Relaxed surfaces of SrLaAlO4 (I4mm)

Miller indices refer to the conventional cell with roughly a = 3.8 Å, c = 12.7 Å. A slab's termination, or an adsorbate's site, needn't be the most stable one. Unless it was free, the lattice is the bulk crystal's, which may come from another functional.

A (001) slab (3 Al, 3 La, 12 O and 3 Sr atoms), relaxed in r2SCAN with the first 7 atoms held:
21
Lattice="3.7659 0 0 0 3.7659 0 0 0 32.197" pbc="T T F"
O 1.883 1.883 14.076
La 0 0 14.314
O 1.883 0 16.036
O 0 1.883 16.036
Al 1.883 1.883 16.157
Sr 0 0 17.865
O 1.883 1.883 18.121
O 0 0 7.745
La 1.883 1.883 8.047
O 1.883 0 9.698
O 0 1.883 9.698
Al 0 0 9.861
Sr 1.883 1.883 11.627
O 0 0 11.765
O 0 0 20.283
La 1.883 1.883 20.636
O 1.883 0 22.31
O 0 1.883 22.31
Al 0 0 22.515
Sr 1.883 1.883 24.252
O 0 0 24.364

A (110) slab (4 Al, 4 La, 16 O and 4 Sr atoms), relaxed in r2SCAN:
28
Lattice="5.3258 0 0 -2.6629 6.2559 0 0 0 26.2916" pbc="T T F"
O -1.111 6.074 8.079
Sr 2.635 1.801 9.066
O -0.056 1.915 9.11
Al 0.169 0.022 9.242
La -0.046 4.418 9.157
O 2.542 4.297 9.269
O 1.232 6.238 10.293
O -1.399 6.205 10.662
Al 2.67 0.069 11.809
Sr -0.02 1.771 11.814
O 2.662 2.02 11.815
O 0.009 4.23 11.763
La 2.629 4.451 11.81
O 1.397 6.187 13.038
O -1.266 6.187 13.254
Al 0.007 0.069 14.483
Sr 2.643 1.771 14.478
O -0.001 2.02 14.477
O 2.672 4.23 14.528
La -0.033 4.451 14.482
O 1.264 6.205 15.63
O -1.431 6.238 15.998
Al 2.832 0.022 17.049
O -0.121 4.297 17.022
La 2.617 4.418 17.135
Sr -0.028 1.801 17.226
O 2.607 1.915 17.181
O 1.552 6.074 18.212

A (100) slab (6 Al, 6 La, 24 O and 6 Sr atoms), relaxed in r2SCAN:
42
Lattice="3.7659 0 0 0 12.5117 0 0 0 25.0548" pbc="T T F"
O 1.883 5.994 7.619
O 1.883 0.035 7.771
La 0 4.383 7.931
Sr 0 7.992 7.866
Al 0 0.249 7.964
O 0 2.106 7.984
O 0 10.371 8.132
O 1.883 8.144 9.515
La 1.883 10.727 9.507
O 1.883 4.225 9.649
O 0 6.137 9.619
Al 1.883 6.229 9.649
O 0 0.021 9.76
Sr 1.883 1.778 9.783
O 1.883 6.193 11.525
Sr 0 8.011 11.532
Al 0 0.043 11.619
O 1.883 12.466 11.631
O 0 2.036 11.684
La 0 4.453 11.687
O 0 10.49 11.666
O 1.883 4.234 13.389
O 0 6.21 13.424
Al 1.883 6.299 13.436
O 1.883 8.292 13.371
La 1.883 10.709 13.368
Sr 1.883 1.755 13.522
O 0 12.449 13.529
O 1.883 6.277 15.295
Sr 0 8.033 15.272
O 0 10.481 15.406
O 1.883 12.393 15.435
Al 0 12.484 15.406
O 0 1.888 15.54
La 0 4.471 15.547
O 1.883 4.115 16.923
Al 1.883 6.505 17.091
O 1.883 8.362 17.07
La 1.883 10.639 17.124
Sr 1.883 1.736 17.189
O 0 6.291 17.283
O 0 12.25 17.436

A (211) slab (14 Al, 14 La, 56 O and 14 Sr atoms), relaxed in r2SCAN with the first 36 atoms held:
98
Lattice="8.4208 0 0 -3.3683 12.6246 0 0 0 27.3238" pbc="T T F"
O 6.737 2.691 11.731
O 0.842 9.004 11.731
Al 6.737 0.629 12.009
O 2.526 0.748 11.993
Al 0.842 6.942 12.009
O 5.052 7.061 11.993
O 0.842 4.995 12.271
O 3.368 11.307 12.271
La 0.842 2.568 12.598
La 3.368 8.88 12.598
O 5.052 0.861 12.827
O -0.842 7.173 12.827
Sr 3.368 5.361 13.071
Sr -2.526 11.673 13.071
O 3.368 2.916 13.4
O 5.895 9.228 13.4
Al 3.368 0.854 13.678
O 7.579 0.973 13.662
Al 5.895 7.166 13.678
O 1.684 7.285 13.662
O 5.895 5.219 13.94
O 0 11.532 13.94
La 5.895 2.792 14.267
La 0 9.104 14.267
O 1.684 1.085 14.496
O 4.21 7.398 14.496
Sr 0 5.586 14.74
Sr 2.526 11.898 14.74
O 0 3.141 15.069
O 2.526 9.453 15.069
Al 0 1.079 15.347
O 4.21 1.198 15.331
Al 2.526 7.391 15.347
O -1.684 7.51 15.331
O 2.526 5.444 15.609
O 5.052 11.756 15.609
O 6.353 0.332 7.766
Sr 5.103 4.973 8.041
O -0.728 5.131 8.242
Sr -0.895 11.006 8.245
O -0.531 8.438 8.385
O 0.82 0.153 8.7
O 3.176 6.592 8.684
Al -0.918 6.758 8.81
La 7.509 1.904 8.89
O 5.432 2.872 8.86
Al 1.719 12.583 8.862
O 1.558 10.799 8.992
La 1.797 8.442 9.283
O 3.434 0.404 9.373
O 5.86 6.78 9.481
Sr 1.648 4.899 9.708
Sr 4.263 11.246 9.756
Al 1.684 0.651 10.226
O 1.673 2.53 10.208
O 0.047 6.772 10.325
Al 4.149 6.786 10.292
O 4.118 8.836 10.252
O 5.92 0.45 10.364
O 4.17 4.864 10.616
O -1.646 10.916 10.596
La 4.268 2.429 10.759
La -1.744 8.66 10.952
O 0.013 0.623 11.182
O 2.506 6.955 11.217
Sr 6.681 5.106 11.368
Sr 0.785 11.454 11.447
La 2.58 3.059 15.74
La 5.024 9.362 15.853
O 6.747 1.347 16.195
Sr 5.071 5.806 16.299
O 0.845 7.662 16.255
Sr -0.783 12.096 16.32
O 4.985 3.427 16.727
O -1.058 9.755 16.766
O 3.393 7.684 16.945
O 0.809 1.479 17.021
Al 5.089 1.223 17.057
Al -0.854 7.578 17.103
O -0.747 5.631 17.281
O 1.782 11.983 17.281
La -0.825 3.289 17.497
O 3.436 1.511 17.832
La 1.882 9.46 17.766
O 5.86 7.72 18.006
Sr 4.147 12.392 18.089
O 4.513 10.082 18.172
Sr 1.501 6.17 18.426
Al 1.81 1.406 18.492
Al 4.18 7.442 18.536
O 6.023 1.96 18.671
O 4.047 5.641 18.725
O -0.035 8.23 18.672
O 1.687 3.127 18.977
La 4.186 3.43 19.045
La -1.808 9.84 18.982
O -1.885 12.388 19.021
O 2.86 8.088 19.449
